Relaxed point defects in AuKLa2O4 (P-3m1)

Each is one defect in a periodic cell, named by the atoms that it adds and removes. Nearby atoms may have rearranged, and its site needn't be the most stable one. Unless it was free, the lattice is the bulk crystal's, which may come from another functional.

One interstitial H atom (Au7HK7La14O28, charge +1), loosely relaxed in r2SCAN:
57
Lattice="-7.5852 -6.569 0 -9.4815 3.2845 0 0 0 -12.1765" pbc="T T T"
Au -17.027 -3.261 -12.169
Au -13.302 -3.258 -12.17
Au -5.689 -3.319 -12.17
O -17.014 -3.253 -10.153
O -13.327 -3.258 -10.154
O -9.528 -3.256 -10.182
O -5.691 -3.345 -10.155
O -7.589 -0.058 -10.182
O -11.33 0.021 -10.186
O -3.796 -0.003 -10.175
La -7.673 -4.327 -9.254
La -13.189 -1.043 -9.261
La -7.584 2.086 -9.259
La -11.415 -4.385 -9.197
La -5.668 -1.126 -9.195
La -1.882 -1.062 -9.201
La -9.482 -1.095 -9.116
O -9.484 -5.452 -8.037
O -11.409 -2.181 -8.023
O -7.582 -2.219 -8.017
O -3.769 -2.203 -8.037
O -9.458 1.115 -8.023
O -5.71 1.077 -8.034
O -15.179 -2.19 -7.817
H -15.146 -2.198 -6.845
K -9.437 -3.296 -6.074
K -11.413 -0.034 -6.08
K -7.601 0.047 -6.072
K -3.788 -0.001 -6.079
K -13.083 -3.402 -6.049
K -5.692 -3.073 -6.046
K -0.186 -0.1 -6.049
O -11.37 -4.39 -4.178
O -7.583 -4.38 -4.215
O -13.281 -1.095 -4.222
O -9.484 -1.094 -4.186
O -5.683 -1.078 -4.179
O -1.91 -1.096 -4.178
O -7.582 2.201 -4.219
La -15.17 -2.187 -3.056
La -9.478 -5.476 -2.986
La -11.377 -2.187 -3.01
La -7.589 -2.186 -3.007
La -3.798 -2.193 -2.988
La -9.479 1.092 -3.01
La -5.691 1.098 -2.983
O -17.052 -3.284 -1.996
O -13.277 -3.269 -1.997
O -9.48 -3.278 -2.01
O -5.696 -3.29 -1.997
O -11.374 -0.001 -2.013
O -7.589 0.003 -2.009
O -3.793 0.001 -2.002
Au -9.501 -3.266 -0.013
Au -11.353 0.004 -0.016
Au -7.592 -0.026 -0.012
Au -3.796 0.001 -0.002

One interstitial H atom (Au7HK7La14O28, atomic moments summing to 0.7 μB), loosely relaxed in r2SCAN:
57
Lattice="-7.5852 -6.569 0 -9.4815 3.2845 0 0 0 -12.1765" pbc="T T T"
Au -9.496 -3.291 -12.162
Au -5.681 -3.337 -12.161
Au -13.322 -3.248 -12.163
Au -11.395 0.007 -12.17
Au -7.58 -0.014 -12.163
Au -3.826 0.002 -12.167
Au -9.517 3.246 -12.144
O -9.5 -3.303 -10.156
O -11.401 -0.012 -10.164
O -7.601 -0.005 -10.157
O -3.817 -0.012 -10.159
O -13.286 -3.321 -10.139
O -5.726 -3.273 -10.135
O -9.497 3.269 -10.138
La -11.399 -4.397 -9.152
La -13.297 -1.109 -9.16
La -9.498 -1.107 -9.16
La -1.922 -1.109 -9.154
La -7.608 -4.387 -9.132
La -5.711 -1.099 -9.145
La -7.599 2.175 -9.125
O -9.501 -5.489 -7.976
O -15.188 -2.196 -7.971
O -11.397 -2.194 -7.986
O -7.611 -2.198 -7.968
O -3.809 -2.209 -7.981
O -9.502 1.08 -7.979
O -5.704 1.078 -7.961
K -13.296 -3.281 -6.066
K -9.497 -3.293 -6.079
K -5.696 -3.305 -6.058
K -11.385 0.004 -6.085
K -7.609 -0.008 -6.071
K -3.792 -0.004 -6.08
K -0.006 -0.002 -6.051
O -11.373 -4.378 -4.188
O -13.29 -1.103 -4.159
O -9.494 -1.091 -4.183
O -5.7 -1.09 -4.196
O -1.895 -1.093 -4.17
O -7.604 2.21 -4.151
O -7.584 -4.392 -4.149
La -9.487 -5.47 -2.992
La -11.379 -2.191 -3.019
La -7.597 -2.184 -3.011
La -3.798 -2.185 -3.024
La -9.484 1.093 -2.988
La -5.695 1.089 -3.02
La -15.172 -2.183 -2.931
O -13.24 -3.319 -2.012
O -9.49 -3.277 -1.991
O -5.703 -3.228 -2.01
O -11.394 -0.001 -1.998
O -7.582 -0.002 -1.994
O -3.805 -0.001 -1.998
O -0.02 -0.012 -1.974
H -14.456 -1.769 -0.029

One interstitial H atom (Au14HK14La28O56, charge -1), loosely relaxed in r2SCAN:
113
Lattice="0 -13.138 0 -13.2741 3.2845 0 -5.6889 -3.2845 -12.1765" pbc="T T T"
Au -9.457 -9.853 -12.154
Au -5.701 -9.832 -12.155
Au -13.267 -3.312 -12.152
Au -15.161 -13.102 -12.112
Au -7.608 -13.119 -12.141
Au -17.036 -9.865 -12.108
Au -13.306 -9.874 -12.116
Au -11.377 -6.559 -12.135
Au -7.592 -6.596 -12.104
Au -17.064 -3.317 -12.139
Au -9.502 -3.276 -12.105
Au -5.709 -3.296 -12.144
O -11.317 -13.178 -10.192
O -9.443 -9.838 -10.152
O -5.712 -9.828 -10.153
O -15.167 -6.505 -10.189
O -5.753 -3.321 -10.152
O -15.172 -13.085 -10.105
O -7.616 -13.136 -10.139
O -17.023 -9.881 -10.101
O -13.317 -9.88 -10.11
O -11.343 -6.551 -10.135
O -7.595 -6.566 -10.101
O -17.076 -3.317 -10.138
O -13.267 -3.322 -10.149
O -9.475 -3.294 -10.102
La -5.687 -14.249 -9.178
La -11.373 -10.969 -9.203
La -17.05 -7.654 -9.195
La -13.288 -7.658 -9.194
La -17.079 -1.086 -9.185
La -13.258 -1.085 -9.197
La -9.476 -14.242 -9.092
La -7.574 -10.954 -9.125
La -9.487 -7.676 -9.105
La -5.693 -7.665 -9.111
La -15.173 -4.368 -9.101
La -11.379 -4.383 -9.106
La -7.595 -4.39 -9.075
La -15.163 -10.946 -8.897
O -13.083 -12.15 -8.048
O -9.468 -12.037 -7.956
O -5.686 -12.04 -7.983
O -11.375 -8.766 -7.984
O -15.169 -8.543 -8.04
O -3.967 -2.293 -8.032
O -15.168 -2.183 -7.98
O -7.586 -8.768 -7.926
O -3.804 -8.752 -7.949
O -13.265 -5.468 -7.95
O -9.489 -5.487 -7.91
O -5.69 -5.49 -7.941
O -11.382 -2.202 -7.947
O -7.591 -2.191 -7.93
H -15.154 -10.948 -6.686
K -7.58 -13.142 -6.066
K -9.495 -9.872 -6.059
K -5.677 -9.861 -6.072
K -15.159 -6.581 -6.069
K -11.394 -6.579 -6.057
K -3.801 -6.547 -6.065
K -13.277 -3.275 -6.065
K -5.659 -3.275 -6.057
K -11.393 0.016 -6.069
K -3.836 -13.112 -6.039
K -13.205 -9.814 -6.033
K -7.582 -6.579 -6.04
K -9.489 -3.295 -6.045
K -15.175 -0.059 -6.037
O -7.597 -10.947 -4.158
O -5.695 -7.653 -4.159
O -15.164 -4.375 -4.166
O -11.379 -4.391 -4.156
O -7.584 -4.39 -4.153
O -9.481 -1.09 -4.166
O -3.785 -10.951 -4.145
O -11.375 -10.947 -4.115
O -13.266 -7.658 -4.116
O -9.484 -7.662 -4.148
O -3.802 -4.378 -4.117
O -13.276 -1.089 -4.139
O -5.684 -1.099 -4.135
O -1.904 -1.097 -3.905
La -5.693 -12.042 -2.987
La -7.588 -8.756 -2.985
La -3.785 -8.759 -3.01
La -13.269 -5.477 -2.971
La -9.476 -5.474 -2.973
La -5.694 -5.473 -2.959
La -1.897 -5.48 -2.977
La -11.383 -2.186 -2.998
La -7.584 -2.186 -2.997
La -9.49 1.095 -2.97
La -1.9 -12.049 -2.923
La -11.365 -8.753 -2.948
La -3.785 -2.184 -2.904
La -13.289 1.096 -2.919
O -13.241 -9.833 -1.963
O -5.685 -9.845 -2.015
O -1.903 -9.824 -1.969
O -7.593 -6.578 -1.952
O -3.793 -6.582 -1.984
O -13.267 -3.281 -1.984
O -9.483 -3.279 -2.012
O -5.72 -3.29 -1.962
O -11.364 -0.02 -1.967
O -7.586 -0.004 -1.983
O -9.465 -9.851 -1.948
O -11.367 -6.558 -1.944
O -1.896 -3.332 -1.93
O -3.835 0.03 -1.932
Au -5.652 -9.873 -0.012
Au -9.48 -3.241 -0.008
